Relaxed surfaces of CsRbNi18In16Sb4 (R3m)

Miller indices refer to the conventional cell with roughly a = 5.2 Å, c = 95.6 Å. A slab's termination, or an adsorbate's site, needn't be the most stable one. Unless it was free, the lattice is the bulk crystal's, which may come from another functional.

A (10-17) slab (3 Cs, 48 In, 54 Ni, 3 Rb and 12 Sb atoms), relaxed in r2SCAN+rVV10 with the first 46 atoms held:
120
Lattice="5.2385 0 0 -2.6193 33.8399 0 0 0 30.1267" pbc="T T F"
In 2.619 6.952 12.499
In 0 20.685 12.752
Ni 2.619 20.68 12.755
In 0 0.382 13.071
Ni 2.619 0.387 13.067
In 2.619 14.132 13.319
Sb 2.619 23.164 13.528
Ni -1.322 25.403 13.579
Ni 1.322 25.403 13.579
In 0 27.673 13.635
Sb 2.619 2.854 13.849
Ni 1.325 5.079 13.903
Ni 3.914 5.079 13.903
In 0 7.371 13.953
In 0 16.544 14.116
Ni 2.619 16.692 14.055
In 2.619 30.112 14.424
Ni 0 30.208 14.378
Cs 2.619 10.071 14.656
In 2.619 19.143 14.852
Ni -1.31 21.39 14.908
Ni 1.31 21.39 14.908
In 0 23.647 14.961
Ni 1.308 1.098 15.224
Ni 3.93 1.098 15.224
In 0 32.681 15.17
In 0 3.348 15.278
Rb 0 12.638 15.403
In 2.619 26.215 15.708
Ni 0 26.12 15.754
In 2.619 5.957 16.011
Ni 0 5.796 16.082
In 2.619 15.095 16.186
Ni -1.299 17.407 16.226
Ni 1.299 17.407 16.226
Sb 0 19.628 16.285
In 0 28.655 16.496
Ni -1.322 30.924 16.552
Ni 1.322 30.924 16.552
Sb 2.619 33.162 16.604
In 0 8.371 16.808
Ni 0 22.099 17.064
In 2.619 22.104 17.062
Ni 0 1.807 17.376
In 2.619 1.801 17.38
In 0 15.551 17.628
In 0 5.364 8.366
In 2.619 19.38 8.37
Ni 0 19.546 8.556
In 0 32.805 8.715
Sb 0 21.934 8.936
Ni 2.619 32.967 8.868
Sb 0 1.501 9.306
In 2.619 26.276 9.278
Ni -1.306 24.013 9.465
Ni 1.306 24.013 9.465
In 2.619 5.913 9.579
Rb 2.619 12.114 9.636
In 2.619 15.456 9.729
Ni 1.29 3.638 9.764
Ni 3.948 3.638 9.764
Ni 0 15.188 9.947
In 0 28.643 10.062
In 0 17.654 10.198
Ni 2.619 28.616 10.195
Cs 0 8.761 10.296
In 2.619 31.117 10.523
Ni -1.276 19.982 10.618
Ni 1.276 19.982 10.618
In 2.619 22.173 10.61
In 2.619 1.824 10.924
Ni -1.348 33.47 10.95
Ni 1.348 33.47 10.95
Ni 2.619 24.714 11.449
In 0 24.904 11.429
Ni 2.619 4.355 11.799
In 0 4.559 11.763
In 0 13.6 11.868
Ni 1.306 16.03 11.943
Ni 3.933 16.03 11.943
Sb 2.619 18.228 11.927
Ni -1.31 29.523 12.23
Ni 1.31 29.523 12.23
Sb 0 31.739 12.247
In 2.619 27.222 12.267
Sb 0 24.591 17.912
Ni -1.304 26.817 17.895
Ni 1.304 26.817 17.895
In 2.619 29.11 17.882
Sb 0 4.229 18.248
Ni 1.303 6.443 18.179
Ni 3.936 6.443 18.179
In 2.619 8.813 18.297
Ni 0 18.151 18.345
In 2.619 17.971 18.365
In 0 31.44 18.701
Ni 2.619 31.619 18.692
In 0 20.717 19.224
Ni -1.376 22.88 19.151
Ni 1.376 22.88 19.151
In 0 0.318 19.529
Ni 1.372 2.47 19.5
Ni 3.867 2.47 19.5
In 2.619 25.136 19.567
Rb 2.619 14.08 19.816
In 2.619 4.705 19.932
Ni 2.619 27.66 19.93
In 0 27.647 20.085
Ni 2.619 7.169 20.186
In 0 6.984 20.41
Ni -1.36 18.938 20.355
Ni 1.36 18.938 20.355
Cs 0 10.545 20.483
In 0 16.678 20.577
Sb 2.619 21.193 20.707
Ni -1.288 32.337 20.668
Ni 1.288 32.337 20.668
In 2.619 30.042 20.84
Sb 2.619 0.709 20.991
In 2.619 17.289 21.856

A (10-11) slab (3 Cs, 48 In, 54 Ni, 3 Rb and 12 Sb atoms), relaxed in r2SCAN+rVV10 with the first 44 atoms held:
120
Lattice="5.2385 0 0 -2.6193 32.1772 0 0 0 29.7906" pbc="T T F"
Ni 0 6.591 12.535
In 2.619 6.584 12.537
In 2.619 2.263 12.741
Ni 0 2.367 12.722
In 0 30.341 12.933
Ni 2.619 30.237 12.953
In 0 26.018 13.137
Ni 2.619 26.013 13.137
In 0 21.663 13.342
Ni 2.619 21.822 13.322
Rb 0 17.555 13.535
In 0 13.068 13.746
Sb 0 8.758 13.949
In 0 4.538 14.147
In 0 0.303 14.347
Sb 2.619 28.199 14.548
Ni 1.294 10.887 14.597
Ni 3.944 10.887 14.597
In 2.619 23.97 14.747
Ni 1.311 6.698 14.804
Ni 3.927 6.698 14.804
In 2.619 19.713 14.947
Ni 1.322 2.475 15.008
Ni 3.917 2.475 15.008
Ni -1.322 30.343 15.197
Ni 1.322 30.343 15.197
In 2.619 13.082 15.259
Ni -1.31 26.12 15.403
Ni 1.31 26.12 15.403
In 2.619 8.851 15.458
Ni -1.299 21.93 15.606
Ni 1.299 21.93 15.606
Sb 2.619 4.618 15.658
In 2.619 0.337 15.859
In 0 28.281 16.058
Sb 0 24.054 16.257
In 0 19.766 16.459
Cs 0 15.496 16.66
Ni 2.619 10.995 16.889
In 0 11.169 16.863
In 0 6.798 17.069
Ni 2.619 6.804 17.067
In 0 2.476 17.272
Ni 2.619 2.581 17.253
Rb 2.619 18.087 7.99
In 0 2.107 8.194
Ni 2.619 2.167 8.378
In 2.619 30.164 8.4
In 2.619 25.785 8.552
Ni 0 30.03 8.552
Ni 0 25.889 8.726
In 2.619 21.526 8.82
Ni 0 21.385 8.971
In 2.619 12.477 9.072
In 2.619 4.434 9.346
Sb 2.619 8.457 9.259
In 2.619 0.06 9.702
In 0 23.705 9.876
Sb 0 27.996 9.889
Ni 1.378 10.54 10.219
Ni 3.86 10.54 10.219
Ni 1.361 6.441 10.331
Ni 3.877 6.441 10.331
In 0 19.361 10.401
Ni 1.317 2.276 10.486
Ni 3.922 2.276 10.486
In 0 12.739 10.599
Ni -1.303 30.13 10.709
Ni 1.303 30.13 10.709
In 0 8.537 10.834
Ni -1.297 25.875 10.89
Ni 1.297 25.875 10.89
Sb 0 4.426 11.051
Ni -1.301 21.714 11.105
Ni 1.301 21.714 11.105
In 0 0.139 11.318
In 2.619 28.042 11.498
Cs 2.619 15.344 11.633
Sb 2.619 23.831 11.679
In 2.619 19.545 11.889
Ni 0 10.75 12.362
In 2.619 10.979 12.393
In 2.619 30.54 17.419
Ni 0 30.448 17.487
In 2.619 26.247 17.648
Ni 0 26.262 17.633
In 2.619 21.867 17.818
Ni 0 22.075 17.849
In 2.619 13.277 18.314
Sb 2.619 8.962 18.532
Rb 2.619 17.689 18.457
In 2.619 4.763 18.759
In 2.619 0.524 18.964
Ni 1.306 11.083 19.104
Ni 3.933 11.083 19.104
Sb 0 28.399 19.185
Ni 1.278 6.915 19.307
Ni 3.96 6.915 19.307
In 0 24.308 19.354
Ni 1.27 2.684 19.462
Ni 3.969 2.684 19.462
In 0 20.065 19.615
Ni -1.326 30.541 19.627
Ni 1.326 30.541 19.627
In 0 13.409 19.782
Ni -1.371 26.401 19.871
Ni 1.371 26.401 19.871
Ni -1.366 22.286 19.993
Ni 1.366 22.286 19.993
In 0 0.525 20.272
In 0 9.077 20.344
Sb 0 4.679 20.384
In 2.619 28.557 20.642
Sb 2.619 24.37 20.925
In 2.619 20.319 21.091
Ni 0 11.402 21.232
Ni 0 6.847 21.443
In 2.619 11.328 21.388
In 2.619 6.95 21.636
Cs 2.619 15.029 22.186

A (10-11) slab (5 Cs, 80 In, 90 Ni, 5 Rb and 20 Sb atoms), relaxed in r2SCAN+rVV10 with the first 44 atoms held:
200
Lattice="5.2385 0 0 -2.6193 32.1772 0 0 0 38.8539" pbc="T T F"
In 0 6.798 17.069
Ni 2.619 6.804 17.067
In 0 2.476 17.272
Ni 2.619 2.581 17.253
Ni 0 30.45 17.484
In 2.619 30.554 17.465
Ni 0 26.226 17.669
In 2.619 26.231 17.668
In 2.619 21.876 17.873
Ni 0 22.036 17.854
Rb 2.619 17.768 18.067
In 2.619 13.281 18.278
Sb 2.619 8.972 18.481
In 2.619 4.751 18.679
In 2.619 0.517 18.878
Ni 1.325 11.1 19.128
Ni 3.914 11.1 19.128
Sb 0 28.412 19.08
Ni 1.308 6.911 19.335
Ni 3.93 6.911 19.335
In 0 24.184 19.279
Ni 1.298 2.688 19.54
Ni 3.941 2.688 19.54
In 0 19.926 19.479
Ni -1.297 30.556 19.729
Ni 1.297 30.556 19.729
In 0 13.296 19.791
Ni -1.309 26.333 19.934
Ni 1.309 26.333 19.934
In 0 9.064 19.99
Ni -1.32 22.143 20.138
Ni 1.32 22.143 20.138
Sb 0 4.831 20.189
In 0 0.551 20.391
In 2.619 28.494 20.59
Sb 2.619 24.267 20.789
In 2.619 19.979 20.99
Cs 2.619 15.709 21.191
Ni 0 11.208 21.421
In 2.619 11.382 21.395
Ni 0 7.017 21.599
In 2.619 7.011 21.601
In 2.619 2.689 21.804
Ni 0 2.794 21.785
Rb 2.619 18.143 7.929
In 0 2.094 8.184
Ni 2.619 2.15 8.375
In 2.619 30.164 8.415
In 2.619 25.776 8.554
Ni 0 30.021 8.567
Ni 0 25.875 8.727
In 2.619 21.523 8.84
In 2.619 12.396 9.023
Ni 0 21.36 8.991
In 2.619 4.42 9.333
Sb 2.619 8.42 9.254
In 2.619 0.051 9.713
In 0 23.688 9.877
Sb 0 27.983 9.899
Ni 1.377 10.496 10.217
Ni 3.862 10.496 10.217
Ni 1.371 6.415 10.354
Ni 3.868 6.415 10.354
In 0 19.333 10.421
Ni 1.316 2.262 10.48
Ni 3.923 2.262 10.48
In 0 12.701 10.49
Ni -1.299 30.119 10.725
Ni 1.299 30.119 10.725
In 0 8.496 10.829
Ni -1.296 25.86 10.889
Ni 1.296 25.86 10.889
Sb 0 4.413 11.035
Ni -1.298 21.698 11.125
Ni 1.298 21.698 11.125
In 0 0.129 11.318
Cs 2.619 15.348 11.464
In 2.619 28.029 11.493
Sb 2.619 23.818 11.674
In 2.619 19.527 11.894
Ni 0 10.729 12.342
In 2.619 10.953 12.396
Ni 0 6.547 12.569
In 2.619 6.556 12.576
In 2.619 2.286 12.741
Ni 0 2.384 12.696
Ni 2.619 30.223 12.959
In 0 30.346 12.96
In 0 25.989 13.137
Ni 2.619 26.001 13.137
Ni 2.619 21.823 13.334
In 0 21.647 13.37
Rb 0 17.408 13.522
In 0 13.07 13.571
Sb 0 8.737 13.898
In 0 4.526 14.132
In 0 0.307 14.332
Sb 2.619 28.184 14.531
Ni 1.275 10.895 14.61
Ni 3.963 10.895 14.61
In 2.619 23.966 14.732
Ni 1.313 6.694 14.82
Ni 3.926 6.694 14.82
In 2.619 19.707 14.919
Ni 1.322 2.475 15.008
Ni 3.917 2.475 15.008
In 2.619 13.094 15.169
Ni -1.328 30.338 15.203
Ni 1.328 30.338 15.203
Ni -1.309 26.116 15.405
Ni 1.309 26.116 15.405
In 2.619 8.858 15.455
Ni -1.301 21.925 15.619
Ni 1.301 21.925 15.619
Sb 2.619 4.616 15.661
In 2.619 0.337 15.852
In 0 28.278 16.055
Sb 0 24.053 16.255
In 0 19.755 16.443
Cs 0 15.433 16.607
Ni 2.619 11.02 16.888
In 0 11.175 16.868
Ni 2.619 30.669 21.995
In 0 30.775 21.986
In 0 26.448 22.2
Ni 2.619 26.439 22.189
In 0 22.099 22.406
Ni 2.619 22.234 22.388
Rb 0 18.062 22.662
In 0 13.488 22.831
Sb 0 9.176 23.02
In 0 4.964 23.213
In 0 0.736 23.405
Sb 2.619 28.636 23.596
Ni 1.298 11.301 23.656
Ni 3.94 11.301 23.656
In 2.619 24.407 23.815
Ni 1.312 7.115 23.869
Ni 3.927 7.115 23.869
Ni 1.327 2.909 24.061
Ni 3.911 2.909 24.061
In 2.619 20.154 24.111
Ni -1.319 30.78 24.237
Ni 1.319 30.78 24.237
In 2.619 13.496 24.358
Ni -1.314 26.568 24.453
Ni 1.314 26.568 24.453
In 2.619 9.26 24.555
Ni -1.282 22.375 24.666
Ni 1.282 22.375 24.666
Sb 2.619 5.047 24.767
In 2.619 0.772 24.948
In 0 28.736 25.133
Sb 0 24.531 25.382
Cs 0 16.007 25.738
In 0 20.228 25.703
In 0 11.572 25.912
Ni 2.619 11.396 25.958
In 0 7.206 26.138
Ni 2.619 7.207 26.151
In 0 2.883 26.28
Ni 2.619 3.005 26.324
Ni 0 30.89 26.55
In 2.619 30.978 26.467
Ni 0 26.734 26.71
In 2.619 26.708 26.71
In 2.619 22.341 26.888
Ni 0 22.555 26.942
In 2.619 13.698 27.385
Sb 2.619 9.376 27.615
Rb 2.619 18.116 27.672
In 2.619 5.183 27.853
In 2.619 0.96 28.038
Ni 1.304 11.502 28.161
Ni 3.935 11.502 28.161
Sb 0 28.853 28.256
Ni 1.276 7.335 28.384
Ni 3.963 7.335 28.384
Ni 1.255 3.109 28.499
Ni 3.984 3.109 28.499
In 0 24.783 28.455
Ni -1.329 30.985 28.683
Ni 1.329 30.985 28.683
In 0 13.837 28.833
In 0 20.541 28.779
Ni -1.378 26.866 28.945
Ni 1.378 26.866 28.945
Ni -1.366 22.763 29.072
Ni 1.366 22.763 29.072
In 0 0.961 29.335
In 0 9.498 29.421
Sb 0 5.097 29.46
In 2.619 29.017 29.723
Sb 2.619 24.84 30.022
In 2.619 20.825 30.204
Ni 0 11.831 30.288
In 2.619 11.734 30.448
Ni 0 7.266 30.519
In 2.619 7.369 30.714
Cs 2.619 15.372 31.306

A (02-21) slab (5 Cs, 80 In, 90 Ni, 5 Rb and 20 Sb atoms), relaxed in r2SCAN+rVV10 with the first 79 atoms held:
200
Lattice="5.2385 0 0 -2.6193 64.301 0 0 0 28.5221" pbc="T T F"
Sb 2.619 23.54 12.07
In 2.619 27.771 12.17
In 2.619 32.008 12.269
Sb 2.619 36.292 12.37
In 2.619 40.529 12.47
In 2.619 44.764 12.569
In 2.619 51.399 12.725
In 2.619 55.661 12.826
Sb 2.619 59.893 12.925
In 2.619 64.178 13.026
In 0 4.115 13.126
Sb 0 8.339 13.225
In 0 12.652 13.327
Rb 0 17.143 13.432
In 0 21.254 13.529
Ni 2.619 21.415 13.521
Ni -1.299 53.565 13.539
Ni 1.299 53.565 13.539
In 0 25.613 13.631
Ni 2.619 25.608 13.632
Ni -1.31 57.758 13.631
Ni 1.31 57.758 13.631
Ni 2.619 29.834 13.745
In 0 29.94 13.733
Ni -1.322 61.985 13.724
Ni 1.322 61.985 13.724
Ni 1.322 1.997 13.839
Ni 3.917 1.997 13.839
In 0 34.042 13.83
Ni 2.619 34.148 13.818
Ni 1.311 6.223 13.933
Ni 3.927 6.223 13.933
In 0 38.367 13.932
Ni 2.619 38.374 13.93
Ni 1.294 10.416 14.021
Ni 3.944 10.416 14.021
Ni 2.619 42.566 14.048
In 0 42.742 14.034
Cs 0 47.072 14.136
In 0 51.346 14.237
Sb 0 55.637 14.338
In 0 59.868 14.437
In 0 64.105 14.537
Sb 2.619 4.088 14.638
In 2.619 8.325 14.737
In 2.619 12.56 14.837
In 2.619 19.195 14.993
In 2.619 23.457 15.093
Sb 2.619 27.689 15.193
In 2.619 31.974 15.294
In 2.619 36.212 15.393
Sb 2.619 40.436 15.493
In 2.619 44.749 15.594
Rb 2.619 49.24 15.7
Ni 1.299 21.361 15.806
Ni 3.939 21.361 15.806
In 2.619 53.351 15.797
Ni 0 53.512 15.789
Ni 1.31 25.554 15.899
Ni 3.928 25.554 15.899
Ni 0 57.705 15.9
In 2.619 57.71 15.899
Ni 1.322 29.782 15.991
Ni 3.917 29.782 15.991
Ni 0 61.932 16.013
In 2.619 62.037 16.001
In 0 1.838 16.097
Ni 2.619 1.944 16.086
Ni -1.298 34.094 16.107
Ni 1.298 34.094 16.107
In 0 6.163 16.199
Ni 2.619 6.17 16.198
Ni -1.308 38.32 16.2
Ni 1.308 38.32 16.2
Ni 2.619 10.362 16.316
In 0 10.538 16.302
Ni -1.325 42.514 16.289
Ni 1.325 42.514 16.289
Cs 0 14.868 16.404
In 0 51.776 8.307
In 0 55.806 8.257
Sb 0 60.017 8.303
Cs 2.619 46.265 8.367
In 2.619 4.168 8.53
In 2.619 0.001 8.615
Sb 2.619 8.385 8.568
In 2.619 12.448 8.811
In 2.619 25.556 9.063
Ni -1.325 53.789 9.141
Ni 1.325 53.789 9.141
In 2.619 30.058 9.2
Ni -1.249 57.923 9.156
Ni 1.249 57.923 9.156
Cs 2.619 16.277 9.342
Ni 0 25.678 9.264
In 2.619 34.123 9.284
Ni -1.238 62.08 9.278
Ni 1.238 62.08 9.278
Ni 1.332 2.11 9.404
Ni 3.906 2.11 9.404
Ni 0 29.92 9.352
Ni 0 34.169 9.442
In 2.619 38.437 9.351
Ni 1.375 6.266 9.455
Ni 3.863 6.266 9.455
Ni 0 38.561 9.529
In 2.619 42.734 9.514
Ni 1.351 10.391 9.649
Ni 3.888 10.391 9.649
Ni 0 42.757 9.648
In 2.619 51.487 9.594
Sb 2.619 55.878 9.703
In 2.619 59.987 9.826
In 2.619 64.2 9.917
Sb 0 4.221 9.993
In 0 8.312 10.125
In 0 23.424 10.244
In 0 12.643 10.271
In 0 19.505 10.414
Sb 0 27.771 10.504
In 0 36.343 10.612
In 0 32.037 10.682
Sb 0 40.595 10.82
In 0 44.907 10.948
Rb 0 49.13 10.975
In 0 53.501 11.313
Ni 2.619 53.642 11.271
Ni 1.296 21.515 11.373
Ni 3.943 21.515 11.373
Ni 1.304 25.642 11.397
Ni 3.935 25.642 11.397
In 0 57.847 11.388
Ni 2.619 57.831 11.386
Ni 0 2.056 11.527
Ni 1.297 29.87 11.494
Ni 3.942 29.87 11.494
Ni 2.619 62.047 11.462
In 0 62.137 11.51
In 2.619 1.945 11.613
Ni -1.306 34.212 11.584
Ni 1.306 34.212 11.584
Ni 0 6.232 11.689
In 2.619 6.257 11.687
Ni -1.308 38.412 11.692
Ni 1.308 38.412 11.692
Ni 0 10.441 11.778
In 2.619 10.679 11.834
Ni -1.294 42.64 11.803
Ni 1.294 42.64 11.803
In 2.619 19.297 11.861
In 0 19.114 16.624
Sb 0 23.391 16.76
In 0 27.639 16.933
In 0 31.931 16.898
Sb 0 36.168 17.044
In 0 44.762 17.071
In 0 40.437 17.315
In 0 51.343 17.354
In 0 55.593 17.423
Sb 0 59.777 17.566
In 2.619 4 17.74
In 0 64.083 17.65
Sb 2.619 8.112 17.872
In 2.619 12.493 18.008
Ni 0 21.245 17.966
Ni -1.345 53.5 18.024
Ni 1.345 53.5 18.024
In 2.619 21.286 18.091
Ni 0 25.429 18.052
Ni 0 29.795 18.131
Ni -1.342 57.698 18.118
Ni 1.342 57.698 18.118
In 2.619 25.561 18.236
Ni 0 34.041 18.244
Ni -1.323 61.871 18.182
Ni 1.323 61.871 18.182
Ni 1.25 1.905 18.308
Ni 3.988 1.905 18.308
In 2.619 29.829 18.296
Ni 0 38.195 18.348
Ni 1.251 6.06 18.423
Ni 3.988 6.06 18.423
In 2.619 33.9 18.397
Ni 0 42.679 18.416
Ni 1.325 10.192 18.456
Ni 3.914 10.192 18.456
In 2.619 38.295 18.533
In 2.619 42.62 18.587
Rb 2.619 17.856 19.022
In 2.619 51.278 18.963
In 2.619 59.796 19.016
In 2.619 63.985 18.961
Sb 2.619 55.711 19.092
Sb 0 3.961 19.276
In 0 8.168 19.332
In 0 12.202 19.305
Cs 2.619 46.43 19.291
Ni 2.619 53.514 20.162
In 0 53.678 20.303
Rb 0 50.478 21.452

A (02-21) slab (5 Cs, 80 In, 90 Ni, 5 Rb and 20 Sb atoms), relaxed in r2SCAN+rVV10 with the first 107 atoms held:
200
Lattice="5.2385 0 0 -2.6193 64.301 0 0 0 30.1846" pbc="T T F"
In 0 12.652 12.421
Rb 0 17.143 12.526
In 0 21.254 12.623
Ni 2.619 21.415 12.615
Ni -1.299 53.565 12.633
Ni 1.299 53.565 12.633
In 0 25.613 12.725
Ni 2.619 25.608 12.726
Ni -1.31 57.758 12.725
Ni 1.31 57.758 12.725
Ni 2.619 29.834 12.839
In 0 29.94 12.827
Ni -1.322 61.985 12.818
Ni 1.322 61.985 12.818
Ni 1.322 1.997 12.933
Ni 3.917 1.997 12.933
In 0 34.042 12.924
Ni 2.619 34.148 12.912
Ni 1.311 6.223 13.027
Ni 3.927 6.223 13.027
In 0 38.367 13.025
Ni 2.619 38.374 13.024
Ni 1.294 10.416 13.115
Ni 3.944 10.416 13.115
Ni 2.619 42.566 13.142
In 0 42.742 13.128
Cs 0 47.072 13.23
In 0 51.346 13.331
Sb 0 55.637 13.432
In 0 59.868 13.531
In 0 64.105 13.631
Sb 2.619 4.088 13.732
In 2.619 8.325 13.831
In 2.619 12.56 13.931
In 2.619 19.195 14.087
In 2.619 23.457 14.187
Sb 2.619 27.689 14.287
In 2.619 31.974 14.388
In 2.619 36.212 14.487
Sb 2.619 40.436 14.587
In 2.619 44.749 14.688
Rb 2.619 49.24 14.794
Ni 1.299 21.361 14.9
Ni 3.939 21.361 14.9
In 2.619 53.351 14.891
Ni 0 53.512 14.883
Ni 1.31 25.554 14.993
Ni 3.928 25.554 14.993
Ni 0 57.705 14.994
In 2.619 57.71 14.993
Ni 1.322 29.782 15.085
Ni 3.917 29.782 15.085
Ni 0 61.932 15.107
In 2.619 62.037 15.095
In 0 1.838 15.191
Ni 2.619 1.944 15.18
Ni -1.298 34.094 15.201
Ni 1.298 34.094 15.201
In 0 6.163 15.293
Ni 2.619 6.17 15.292
Ni -1.308 38.32 15.294
Ni 1.308 38.32 15.294
Ni 2.619 10.362 15.41
In 0 10.538 15.396
Ni -1.325 42.514 15.383
Ni 1.325 42.514 15.383
Cs 0 14.868 15.498
In 0 19.142 15.599
Sb 0 23.434 15.699
In 0 27.664 15.799
In 0 31.901 15.899
Sb 0 36.185 15.999
In 0 40.422 16.099
In 0 44.657 16.199
In 0 51.293 16.355
In 0 55.554 16.455
Sb 0 59.786 16.555
In 0 64.071 16.655
In 2.619 4.008 16.755
Sb 2.619 8.232 16.855
In 2.619 12.545 16.956
Rb 2.619 17.036 17.062
In 2.619 21.147 17.158
Ni 0 21.308 17.15
Ni -1.32 53.458 17.168
Ni 1.32 53.458 17.168
Ni 0 25.501 17.261
In 2.619 25.506 17.261
Ni -1.309 57.652 17.261
Ni 1.309 57.652 17.261
Ni 0 29.728 17.375
In 2.619 29.833 17.363
Ni 0 34.041 17.448
Ni -1.297 61.879 17.353
Ni 1.297 61.879 17.353
Ni 1.298 1.89 17.469
Ni 3.941 1.89 17.469
In 2.619 33.935 17.459
Ni 1.308 6.116 17.562
Ni 3.93 6.116 17.562
Ni 0 38.267 17.559
In 2.619 38.26 17.561
Ni 1.325 10.31 17.651
Ni 3.914 10.31 17.651
Ni 0 42.46 17.677
In 2.619 42.635 17.664
Cs 2.619 46.965 17.766
Cs 2.619 45.898 7.419
In 2.619 25.589 8.145
Ni 0 25.693 8.346
In 2.619 30.158 8.315
In 2.619 38.281 8.444
Ni 0 30.039 8.492
In 2.619 42.562 8.615
Ni 0 38.415 8.65
Ni 0 42.694 8.743
In 0 23.425 9.31
In 0 19.517 9.602
Sb 0 27.813 9.55
In 0 36.151 9.632
In 0 32.214 9.731
Rb 0 49.862 9.722
Cs 2.619 14.23 9.945
Sb 0 40.523 9.886
In 0 44.863 10.034
In 0 53.483 10.337
In 0 57.791 10.399
Ni 1.312 21.535 10.473
Ni 3.927 21.535 10.473
Ni 1.287 25.672 10.481
Ni 3.951 25.672 10.481
Ni 2.619 53.392 10.504
In 0 62.269 10.55
Ni 1.291 29.902 10.585
Ni 3.947 29.902 10.585
Ni 2.619 57.891 10.563
In 2.619 6.106 10.718
Ni 2.619 62.124 10.728
In 2.619 10.554 10.839
Ni -1.284 34.215 10.757
Ni 1.284 34.215 10.757
Ni -1.3 38.388 10.782
Ni 1.3 38.388 10.782
Ni 0 6.238 10.908
In 2.619 19.26 10.93
Ni -1.291 42.604 10.897
Ni 1.291 42.604 10.897
Ni 0 10.559 10.985
Sb 2.619 23.592 11.093
In 2.619 27.772 11.218
In 2.619 32.026 11.314
Sb 2.619 36.281 11.379
In 2.619 40.501 11.54
In 2.619 44.76 11.6
In 2.619 55.644 11.597
In 0 3.983 11.946
In 2.619 51.303 11.852
Sb 2.619 59.926 11.856
In 0 -0.006 11.977
Sb 0 8.364 12.127
In 2.619 51.252 18.016
In 2.619 59.77 18.081
Sb 2.619 55.653 18.175
In 2.619 63.903 18.33
In 0 8.231 18.386
In 0 12.348 18.355
Sb 0 4.123 18.498
In 0 19.2 18.75
In 0 23.457 18.818
Sb 0 27.564 18.941
In 0 31.861 18.968
In 0 36.092 19.109
Sb 0 40.213 19.229
Ni 1.352 21.408 19.337
Ni 3.887 21.408 19.337
Ni 2.619 53.456 19.278
In 0 44.583 19.369
In 0 53.512 19.448
Ni 0 1.85 19.505
Ni 1.37 25.516 19.489
Ni 3.869 25.516 19.489
Ni 1.324 29.675 19.54
Ni 3.915 29.675 19.54
In 2.619 1.709 19.736
Ni -1.346 33.974 19.689
Ni 1.346 33.974 19.689
Ni -1.358 38.163 19.787
Ni 1.358 38.163 19.787
Ni -1.294 42.287 19.822
Ni 1.294 42.287 19.822
In 2.619 19.338 20.172
Sb 2.619 23.416 20.404
In 2.619 27.614 20.403
Rb 0 50.076 20.394
In 2.619 31.68 20.578
In 2.619 40.267 20.687
In 2.619 44.298 20.662
Sb 2.619 36.184 20.807
Ni 2.619 33.909 21.761
In 0 33.802 21.961
